Relaxed structures: Ir(001) on MgCO3(10−14) (calcite structure)

The metal film is strained to fit the substrate, and the learned potential PET-MAD placed it. DFT then relaxed the substrate's upper half and the film's two nearest planes, with the rest of the film rigid.

The substrate's slab alone (24 C, 24 Mg and 72 O atoms), relaxed in r2SCAN+rVV10:
120
Lattice="-8.6267 0 0 -1.1858 -11.7134 0 0 0 28.4456" pbc="T T F"
O -6.266 -11.353 5.5
O -2.427 -10.607 5.5
O -8.747 -7.448 5.5
O -4.908 -6.702 5.5
O -2.6 -3.544 5.5
O -7.388 -2.798 5.5
O -6.986 -8.671 6.12
O -2.785 -8.493 6.12
O -0.839 -4.767 6.12
O -5.265 -4.589 6.12
O -3.32 -0.862 6.12
O -7.746 -0.684 6.12
C -5.211 -11.482 6.169
C -2.095 -9.597 6.169
C -7.691 -7.577 6.169
C -4.575 -5.692 6.169
C -1.545 -3.673 6.169
C -7.056 -1.788 6.169
Mg -7.927 -10.555 6.333
Mg -4.891 -8.545 6.333
Mg -1.781 -6.651 6.333
Mg -7.371 -4.64 6.333
Mg -4.261 -2.746 6.333
Mg -1.225 -0.736 6.333
O -4.797 -10.517 6.953
O -1.046 -9.633 6.952
O -7.278 -6.612 6.953
O -3.526 -5.728 6.952
O -1.131 -2.708 6.953
O -6.007 -1.824 6.952
O -7.341 -10.917 8.247
O -4.968 -7.862 8.246
O -1.194 -7.012 8.247
O -7.448 -3.957 8.246
O -3.675 -3.108 8.247
O -1.302 -0.053 8.246
Mg -4.231 -10.891 8.938
Mg -1.143 -8.962 8.938
Mg -6.711 -6.986 8.938
Mg -3.623 -5.058 8.938
Mg -0.565 -3.082 8.938
Mg -6.103 -1.153 8.938
C -6.987 -9.923 8.982
O -3.231 -9.048 8.958
O -7.676 -8.84 8.958
C -3.918 -7.965 8.981
C -0.841 -6.018 8.982
O -5.711 -5.144 8.958
O -1.53 -4.935 8.958
C -6.398 -4.06 8.981
C -3.321 -2.114 8.982
O -8.191 -1.239 8.958
O -4.01 -1.031 8.958
C -0.252 -0.156 8.981
O -9.71 -10.888 9.723
O -5.948 -10.02 9.723
O -3.564 -6.983 9.723
O -8.429 -6.115 9.723
O -6.044 -3.079 9.723
O -2.282 -2.211 9.723
O -3.619 -11.268 10.908
O -1.224 -8.248 10.908
O -6.099 -7.363 10.908
O -3.704 -4.344 10.908
O -8.58 -3.459 10.908
O -6.184 -0.439 10.908
Mg -9.09 -11.274 11.707
C -3.263 -10.293 11.659
O -8.127 -9.422 11.691
Mg -6.035 -9.293 11.707
O -3.949 -9.209 11.691
C -8.817 -8.34 11.659
Mg -2.943 -7.37 11.707
C -5.743 -6.389 11.659
O -1.98 -5.517 11.691
Mg -8.515 -5.389 11.707
O -6.429 -5.304 11.691
C -2.67 -4.436 11.659
Mg -5.423 -3.465 11.707
C -8.224 -2.484 11.659
O -4.46 -1.613 11.691
Mg -2.369 -1.484 11.707
O -0.282 -1.4 11.691
C -5.151 -0.531 11.659
O -5.991 -11.249 12.395
O -2.215 -10.403 12.395
O -8.471 -7.345 12.395
O -4.696 -6.499 12.395
O -2.325 -3.441 12.395
O -7.176 -2.594 12.395
O -8.53 -11.649 13.69
O -6.136 -8.627 13.69
O -2.383 -7.744 13.69
O -8.616 -4.722 13.69
O -4.863 -3.84 13.69
O -2.47 -0.818 13.69
Mg -5.404 -11.61 14.308
Mg -2.292 -9.718 14.308
Mg -7.884 -7.706 14.308
Mg -4.772 -5.814 14.308
Mg -1.738 -3.801 14.308
Mg -7.253 -1.909 14.308
C -8.118 -10.684 14.474
O -4.398 -9.768 14.523
O -8.824 -9.591 14.522
C -5.088 -8.664 14.474
C -1.972 -6.78 14.474
O -6.878 -5.864 14.523
O -2.678 -5.686 14.522
C -7.568 -4.76 14.474
C -4.452 -2.875 14.474
O -0.732 -1.959 14.523
O -5.158 -1.782 14.522
C -1.422 -0.855 14.474
O -2.275 -11.56 15.144
O -7.064 -10.812 15.144
O -4.756 -7.655 15.144
O -0.917 -6.908 15.144
O -7.236 -3.751 15.144
O -3.397 -3.003 15.144

The strained film alone (52 Ir atoms), relaxed in r2SCAN+rVV10:
52
Lattice="-8.6267 0 0 -1.1858 -11.7134 0 0 0 28.4456" pbc="T T F"
Ir -2.439 -11.069 17.586
Ir -5.002 -10.168 17.586
Ir -7.565 -9.267 17.586
Ir -1.502 -8.366 17.586
Ir -4.065 -7.465 17.586
Ir -6.628 -6.564 17.586
Ir -9.191 -5.662 17.586
Ir -3.128 -4.761 17.586
Ir -5.691 -3.86 17.586
Ir -8.254 -2.959 17.586
Ir -2.19 -2.058 17.586
Ir -4.753 -1.157 17.586
Ir -7.317 -0.256 17.586
Ir -6.752 -11.069 19.348
Ir -9.315 -10.168 19.348
Ir -3.251 -9.267 19.348
Ir -5.815 -8.366 19.348
Ir -8.378 -7.465 19.348
Ir -2.314 -6.564 19.348
Ir -4.877 -5.663 19.348
Ir -7.44 -4.762 19.348
Ir -1.377 -3.861 19.348
Ir -3.94 -2.96 19.348
Ir -6.503 -2.059 19.348
Ir -0.44 -1.158 19.348
Ir -3.003 -0.256 19.348
Ir -2.438 -11.068 21.238
Ir -5.001 -10.167 21.238
Ir -7.564 -9.266 21.238
Ir -1.501 -8.365 21.238
Ir -4.064 -7.464 21.238
Ir -6.627 -6.563 21.238
Ir -9.19 -5.662 21.238
Ir -3.127 -4.761 21.238
Ir -5.69 -3.86 21.238
Ir -8.253 -2.959 21.238
Ir -2.19 -2.058 21.238
Ir -4.753 -1.156 21.238
Ir -7.316 -0.255 21.238
Ir -6.751 -11.068 23.155
Ir -9.315 -10.167 23.155
Ir -3.251 -9.266 23.155
Ir -5.814 -8.365 23.155
Ir -8.377 -7.464 23.155
Ir -2.314 -6.563 23.155
Ir -4.877 -5.662 23.155
Ir -7.44 -4.761 23.155
Ir -1.377 -3.86 23.155
Ir -3.94 -2.959 23.155
Ir -6.503 -2.058 23.155
Ir -0.439 -1.156 23.155
Ir -3.002 -0.255 23.155
